Relaxed structures: Fd-3m LaMg2(111) on Fd-3m LaRu2(111)

3 cells of LaMg2(111) on 4 of LaRu2(111), with [11-2] along [10-1]; the film is strained by +0.9% and +0.9% in the plane and −0.6% along its normal. The learned potential PET-MAD placed the film on the substrate, for up to three pairs of terminations. DFT then relaxed up to 6 Å on each side of the interface, with the rest of the substrate held and the rest of the film rigid, and the same atoms of each slab alone.

The interface (42 La, 36 Mg and 48 Ru atoms), relaxed in r2SCAN+rVV10:
126
Lattice="10.8293 0 0 -5.4147 9.3785 0 0 0 40.32" pbc="T T F"
La 2.704 4.685 6.616
La 8.118 4.685 6.616
La -0.004 9.374 6.616
La 5.411 9.374 6.616
Ru 2.702 0.001 8.128
Ru 8.117 0.001 8.128
Ru 1.372 2.322 8.124
Ru 4.055 2.333 8.128
Ru 6.786 2.322 8.124
Ru 9.47 2.333 8.128
Ru -0.005 4.69 8.128
Ru 5.409 4.69 8.128
Ru -1.336 7.012 8.124
Ru 1.348 7.022 8.128
Ru 4.079 7.012 8.124
Ru 6.762 7.022 8.128
La 2.695 4.685 9.87
La 8.11 4.685 9.87
La -0.012 9.374 9.87
La 5.403 9.374 9.87
Ru -0.011 3.122 10.312
Ru 5.403 3.122 10.312
Ru -2.719 7.812 10.312
Ru 2.696 7.812 10.312
La 2.7 1.561 10.949
La 8.115 1.561 10.949
La -0.007 6.25 10.949
La 5.408 6.25 10.949
Ru 0 1.563 12.586
Ru 5.415 1.563 12.586
Ru -1.354 3.908 12.586
Ru 1.354 3.908 12.586
Ru 4.061 3.908 12.586
Ru 6.768 3.908 12.586
Ru -2.707 6.252 12.586
Ru 2.707 6.252 12.586
Ru -4.061 8.597 12.586
Ru -1.354 8.597 12.586
Ru 1.354 8.597 12.586
Ru 4.061 8.597 12.586
La 2.716 1.562 14.209
La 8.106 1.605 14.224
La 0.036 6.282 14.21
La 5.426 6.271 14.269
Ru 0.045 0.048 14.797
Ru 5.433 0.022 14.831
Ru -2.711 4.7 14.797
Ru 2.692 4.741 14.78
La 0.002 3.16 15.226
La 5.344 3.147 15.304
La -2.658 7.784 15.297
La 2.757 7.913 15.301
Ru 1.426 0.641 16.952
Ru 4.004 0.718 17.019
Ru 9.488 0.807 16.965
Ru 6.727 0.906 17.037
Ru 2.723 3.157 16.972
Ru 7.957 3.169 16.972
Ru -1.353 5.509 16.966
Ru 1.495 5.647 16.957
Ru 0.135 7.826 17.009
Ru 6.713 5.402 17.099
Ru 4.026 5.61 17.112
Ru 5.546 7.82 17.11
La 0.023 3.167 18.328
La 5.036 3.19 18.622
La -2.529 7.518 18.61
La 2.926 8.174 18.619
Ru 2.478 1.628 19.198
Ru 8.304 1.78 19.21
Ru 0.105 6.067 19.196
Ru 5.425 6.282 19.4
La 5.426 0.039 19.727
La 0.685 0.157 19.995
La 7.916 4.086 19.981
La 2.259 5.26 20.024
Mg 8.453 0.581 21.546
Mg 3.403 2.352 21.546
Mg -1.013 6.509 21.536
La 5.421 6.291 21.68
La -0.007 3.142 22.185
Mg 5.459 3.142 23.744
Mg 2.652 7.815 23.737
Mg -2.7 7.923 23.723
Mg 10.753 0.015 23.814
Mg 2.755 4.675 23.822
Mg -2.692 4.795 23.818
Mg 2.598 1.602 24.147
Mg 8.162 1.677 24.14
Mg 0.044 6.221 24.138
La 5.412 6.288 25.717
La 5.409 0.041 25.75
La -0.011 3.177 25.856
Mg 1.793 0.028 26.423
Mg 7.207 3.154 26.423
Mg 1.793 6.28 26.423
La 9.015 0.022 27.059
La 3.6 3.148 27.059
La -1.814 6.274 27.059
Mg 3.596 0.022 28.938
Mg 0.893 1.587 28.94
Mg 6.306 1.586 28.933
Mg -1.818 3.148 28.938
Mg 0.892 4.712 28.933
Mg 6.308 4.713 28.94
Mg 3.596 6.274 28.938
Mg -4.523 7.838 28.933
Mg 0.893 7.839 28.94
La 9.008 0.026 30.842
La 3.593 3.152 30.842
La -1.822 6.279 30.842
Mg 5.402 0.025 31.397
Mg -0.013 3.151 31.397
Mg 5.402 6.277 31.397
La 1.788 0.019 32.06
La 7.202 3.146 32.06
La 1.788 6.272 32.06
Mg 7.198 0.025 33.826
Mg -0.91 1.589 33.823
Mg 4.494 1.578 33.825
Mg 1.784 3.151 33.826
Mg -0.921 4.704 33.825
Mg 4.504 4.715 33.823
Mg 7.198 6.277 33.826
Mg -0.91 7.842 33.823
Mg 4.494 7.83 33.825

The strained slab of Fd-3m LaMg2(111) alone (18 La and 36 Mg atoms), relaxed in r2SCAN+rVV10:
54
Lattice="10.8293 0 0 -5.4147 9.3785 0 0 0 25.92" pbc="T T F"
La 1.805 0.03 6.49
La 7.22 3.156 6.49
La 1.805 6.282 6.49
Mg 9.016 0.014 6.861
Mg 3.601 3.14 6.861
Mg -1.814 6.266 6.861
La 5.422 0.042 7.619
La 0.007 3.168 7.619
La 5.422 6.294 7.619
Mg -0.001 0.039 9.438
Mg 2.712 1.602 9.439
Mg 8.131 1.596 9.437
Mg 5.413 3.165 9.438
Mg -2.702 4.728 9.439
Mg 2.716 4.722 9.437
Mg -0.001 6.291 9.438
Mg -2.698 7.848 9.438
Mg 2.712 7.854 9.439
La 5.427 0.052 11.332
La 0.012 3.178 11.332
La 5.427 6.304 11.332
Mg 1.807 0.031 11.957
Mg 7.221 3.157 11.957
Mg 1.807 6.283 11.957
La 9.029 0.025 12.593
La 3.614 3.151 12.593
La -1.801 6.278 12.593
Mg 3.61 0.025 14.471
Mg 0.907 1.591 14.474
Mg 6.32 1.59 14.467
Mg -1.804 3.152 14.471
Mg 0.906 4.716 14.467
Mg 6.322 4.717 14.474
Mg 3.61 6.278 14.471
Mg -4.509 7.842 14.467
Mg 0.907 7.843 14.474
La 9.022 0.03 16.376
La 3.607 3.156 16.376
La -1.808 6.282 16.376
Mg 5.416 0.028 16.931
Mg 0.001 3.154 16.931
Mg 5.416 6.28 16.931
La 1.802 0.023 17.593
La 7.216 3.149 17.593
La 1.802 6.275 17.593
Mg 7.212 0.028 19.36
Mg -0.896 1.593 19.357
Mg 4.508 1.581 19.359
Mg 1.798 3.154 19.36
Mg -0.907 4.707 19.359
Mg 4.518 4.719 19.357
Mg -3.617 6.28 19.36
Mg -0.896 7.845 19.357
Mg 4.508 7.834 19.359

The interface (42 La, 36 Mg and 48 Ru atoms), relaxed in r2SCAN+rVV10:
126
Lattice="10.8293 0 0 -5.4147 9.3785 0 0 0 40.32" pbc="T T F"
La 2.704 4.685 6.606
La 8.118 4.685 6.606
La -0.004 9.374 6.606
La 5.411 9.374 6.606
Ru 2.702 0.001 8.118
Ru 8.117 0.001 8.118
Ru 1.372 2.322 8.114
Ru 4.055 2.333 8.118
Ru 6.786 2.322 8.114
Ru 9.47 2.333 8.118
Ru -0.005 4.69 8.118
Ru 5.409 4.69 8.118
Ru -1.336 7.012 8.114
Ru 1.348 7.022 8.118
Ru 4.079 7.012 8.114
Ru 6.762 7.022 8.118
La 2.695 4.685 9.86
La 8.11 4.685 9.86
La -0.012 9.374 9.86
La 5.403 9.374 9.86
Ru -0.011 3.122 10.302
Ru 5.403 3.122 10.302
Ru -2.719 7.812 10.302
Ru 2.696 7.812 10.302
La 2.7 1.561 10.939
La 8.115 1.561 10.939
La -0.007 6.25 10.939
La 5.408 6.25 10.939
Ru 0 1.563 12.576
Ru 5.415 1.563 12.576
Ru -1.354 3.908 12.576
Ru 1.354 3.908 12.576
Ru 4.061 3.908 12.576
Ru 6.768 3.908 12.576
Ru -2.707 6.252 12.576
Ru 2.707 6.252 12.576
Ru -4.061 8.597 12.576
Ru -1.354 8.597 12.576
Ru 1.354 8.597 12.576
Ru 4.061 8.597 12.576
La 2.638 1.576 14.18
La 8.084 1.605 14.245
La -0.036 6.258 14.239
La 5.351 6.264 14.226
Ru 5.305 0.012 14.668
Ru 10.722 0.038 14.747
Ru 8.022 4.694 14.75
Ru 2.631 4.777 14.777
La 5.283 3.145 15.263
La -0.037 3.163 15.326
La -2.839 7.759 15.277
La 2.655 7.86 15.363
Ru 4.019 0.567 16.889
Ru 6.694 0.684 16.969
Ru 1.402 0.815 17.03
Ru -1.382 5.36 17.045
Ru 0.023 7.839 17.011
Ru 9.671 0.665 17.064
Ru 2.603 3.054 17.075
Ru 8.097 3.242 17.06
Ru 6.68 5.321 17.094
Ru 1.644 5.37 17.081
Ru 5.284 7.775 17.165
Ru 4.124 5.608 17.255
La 5.274 2.984 18.459
La -2.768 7.562 18.519
Ru 8.142 1.528 18.77
La 0.106 3.111 18.826
Ru 0.11 6.116 18.823
La 2.671 7.933 19.012
Ru 2.725 1.334 19.14
Mg -0.181 9.377 19.356
Mg 0.198 0.025 19.464
Ru 5.343 6.236 19.644
Mg 8.046 4.532 19.691
Mg 2.789 4.817 19.672
Mg 8.479 1.685 21.348
Mg -0.308 6.954 21.274
Mg -2.602 9.038 21.318
Mg 5.518 3.912 21.418
Mg 2.888 2.53 21.451
La 5.369 7.019 21.855
La 0.071 4.007 22.762
La 5.575 0.73 22.853
Mg 1.853 7.041 23.467
Mg 7.436 3.799 23.561
Mg 1.733 0.866 23.66
La -1.857 7.066 24.311
La 3.678 3.902 24.435
La 9.066 0.704 24.515
Mg 3.647 0.771 26.073
Mg 0.943 2.336 26.076
Mg 6.357 2.335 26.068
Mg -1.768 3.897 26.073
Mg 0.942 5.461 26.068
Mg 6.358 5.462 26.076
Mg 3.647 7.023 26.073
Mg -4.473 8.588 26.068
Mg 0.943 8.588 26.076
La 9.062 0.771 27.945
La 3.648 3.897 27.945
La -1.767 7.024 27.945
Mg 5.453 0.777 28.587
Mg 0.038 3.903 28.587
Mg 5.453 7.029 28.587
La 1.846 0.771 29.224
La 7.26 3.897 29.224
La 1.846 7.023 29.224
Mg 7.262 0.77 31.084
Mg -0.862 2.332 31.084
Mg 4.549 2.338 31.089
Mg 1.847 3.897 31.084
Mg -0.865 5.464 31.089
Mg 4.553 5.458 31.084
Mg -3.568 7.023 31.084
Mg -0.862 8.584 31.084
Mg 4.549 8.59 31.089
La 1.847 0.775 32.899
La 7.262 3.901 32.899
La 1.847 7.027 32.899
Mg 9.06 0.772 33.69
Mg 3.646 3.898 33.69
Mg -1.769 7.024 33.69
La 5.452 0.764 34.002
La 0.038 3.89 34.002
La 5.452 7.017 34.002

The strained slab of Fd-3m LaMg2(111) alone (18 La and 36 Mg atoms), relaxed in r2SCAN+rVV10:
54
Lattice="10.8293 0 0 -5.4147 9.3785 0 0 0 25.92" pbc="T T F"
Mg 2.734 2.387 6.449
Mg -2.681 5.513 6.449
Mg 2.734 8.639 6.449
Mg 0.055 0.839 6.465
Mg 8.149 2.419 6.466
Mg 5.47 3.966 6.465
Mg 2.734 5.545 6.466
Mg 0.055 7.092 6.465
Mg -2.681 8.671 6.466
La 5.456 0.85 8.349
La 0.041 3.976 8.349
La 5.456 7.102 8.349
Mg 1.844 0.843 8.94
Mg 7.259 3.969 8.94
Mg 1.844 7.095 8.94
La 9.056 0.825 9.441
La 3.641 3.951 9.441
La -1.773 7.077 9.441
Mg 3.651 0.844 11.438
Mg 0.947 2.409 11.441
Mg 6.361 2.408 11.434
Mg -1.764 3.97 11.438
Mg 0.946 5.534 11.434
Mg 6.362 5.535 11.441
Mg 3.651 7.096 11.438
Mg -4.469 8.66 11.434
Mg 0.947 8.661 11.441
La 9.066 0.844 13.31
La 3.652 3.97 13.31
La -1.763 7.096 13.31
Mg 5.457 0.849 13.952
Mg 0.042 3.976 13.952
Mg 5.457 7.102 13.952
La 1.85 0.844 14.589
La 7.264 3.97 14.589
La 1.85 7.096 14.589
Mg 7.265 0.843 16.449
Mg -0.858 2.404 16.449
Mg 1.851 3.969 16.449
Mg 4.557 5.53 16.449
Mg -3.564 7.096 16.449
Mg -0.858 8.657 16.449
Mg 4.553 2.41 16.454
Mg -0.861 5.536 16.454
Mg 4.553 8.663 16.454
La 1.851 0.848 18.264
La 7.266 3.974 18.264
La 1.851 7.1 18.264
Mg 9.064 0.845 19.055
Mg 3.65 3.971 19.055
Mg -1.765 7.097 19.055
La 5.456 0.837 19.367
La 0.042 3.963 19.367
La 5.456 7.089 19.367

The interface (42 La, 36 Mg and 48 Ru atoms), relaxed in r2SCAN+rVV10:
126
Lattice="10.8293 0 0 -5.4147 9.3785 0 0 0 40.32" pbc="T T F"
La 2.712 1.558 6.963
La 8.126 1.558 6.963
Ru 0.021 3.115 6.99
Ru 5.436 3.115 6.99
La 0.004 6.247 6.963
La 5.419 6.247 6.963
Ru -2.686 7.804 6.99
Ru 2.729 7.804 6.99
Ru -0.003 1.444 8.737
Ru 5.412 1.444 8.737
Ru -1.438 3.952 8.743
Ru 1.453 3.965 8.743
Ru 3.977 3.952 8.743
Ru 6.868 3.965 8.743
Ru -2.711 6.133 8.737
Ru 2.704 6.133 8.737
Ru -4.145 8.641 8.743
Ru 1.27 8.641 8.743
Ru -1.254 8.654 8.743
Ru 4.161 8.654 8.743
La 2.705 1.56 10.419
La 8.12 1.56 10.419
La -0.002 6.25 10.419
La 5.413 6.25 10.419
Ru 2.708 4.682 11.115
Ru 8.122 4.682 11.115
Ru 0 9.372 11.115
Ru 5.415 9.372 11.115
La -0.001 3.12 11.508
La 5.413 3.12 11.508
La -2.708 7.81 11.508
La 2.706 7.81 11.508
Ru 1.354 0.781 13.232
Ru 4.061 0.781 13.232
Ru 6.768 0.781 13.232
Ru 9.476 0.781 13.232
Ru 2.707 3.126 13.232
Ru 8.122 3.126 13.232
Ru -1.354 5.471 13.232
Ru 1.354 5.471 13.232
Ru 4.061 5.471 13.232
Ru 6.768 5.471 13.232
Ru 0 7.815 13.232
Ru 5.415 7.815 13.232
La 0.012 3.132 14.757
La 5.39 3.117 14.793
La 2.691 7.838 14.802
La -2.689 7.853 14.797
Ru 2.693 1.593 15.639
Ru 8.109 1.571 15.599
Ru 0.008 6.28 15.602
Ru 5.39 6.287 15.579
La -2.7 4.708 15.802
La 5.395 0.033 15.988
La 0.015 0.053 15.953
La 2.676 4.7 15.965
Ru -1.302 2.367 17.6
Ru 5.35 4.649 17.594
Ru 0.036 4.717 17.626
Ru 3.977 7.125 17.617
Ru -4.021 7.161 17.595
Ru 8.114 0.01 17.715
Ru 1.359 2.398 17.705
Ru 6.696 2.365 17.705
Ru -1.363 7.16 17.708
Ru 4.094 2.414 17.776
Ru 1.388 7.104 17.751
Ru -2.695 9.375 17.794
La -2.754 4.781 18.803
La 0.038 0.056 19.233
La 5.411 0.074 19.271
La 2.709 4.722 19.276
Mg 5.407 6.305 19.715
Mg -0.102 3.198 19.831
Mg 8.142 1.656 20.107
Mg -0.03 6.27 20.142
Mg 2.718 1.637 20.208
Mg 2.751 7.881 20.205
Mg 5.509 3.251 20.29
Mg -2.692 7.731 20.309
Mg -2.132 4.509 21.701
La 0.274 9.247 22.63
La 5.797 6.184 22.819
Mg 2.057 0.002 22.93
La 0.521 3.046 22.857
Mg 2.129 6.227 22.9
Mg 7.184 2.832 23.119
La 9.271 0.009 23.369
La 3.781 3.132 23.517
La -1.41 6.561 23.774
Mg 3.898 0.029 25.634
Mg 1.194 1.594 25.637
Mg 6.608 1.593 25.629
Mg -1.517 3.155 25.634
Mg 1.193 4.72 25.629
Mg 6.609 4.72 25.637
Mg 3.898 6.282 25.634
Mg -4.222 7.846 25.629
Mg 1.194 7.846 25.637
La 9.313 0.029 27.506
La 3.899 3.156 27.506
La -1.516 6.282 27.506
Mg 5.704 0.035 28.148
Mg 0.289 3.161 28.148
Mg 5.704 6.287 28.148
La 2.097 0.029 28.785
La 7.511 3.155 28.785
La 2.097 6.281 28.785
Mg 7.512 0.029 30.645
Mg -0.611 1.59 30.645
Mg 2.098 3.155 30.645
Mg 4.804 4.716 30.645
Mg -3.317 6.281 30.645
Mg -0.611 7.842 30.645
Mg 4.8 1.596 30.65
Mg -0.614 4.722 30.65
Mg 4.8 7.848 30.65
La 2.098 0.033 32.46
La 7.513 3.159 32.46
La 2.098 6.286 32.46
Mg 9.311 0.03 33.251
Mg 3.897 3.156 33.251
Mg -1.518 6.282 33.251
La 5.703 0.022 33.563
La 0.289 3.149 33.563
La 5.703 6.275 33.563
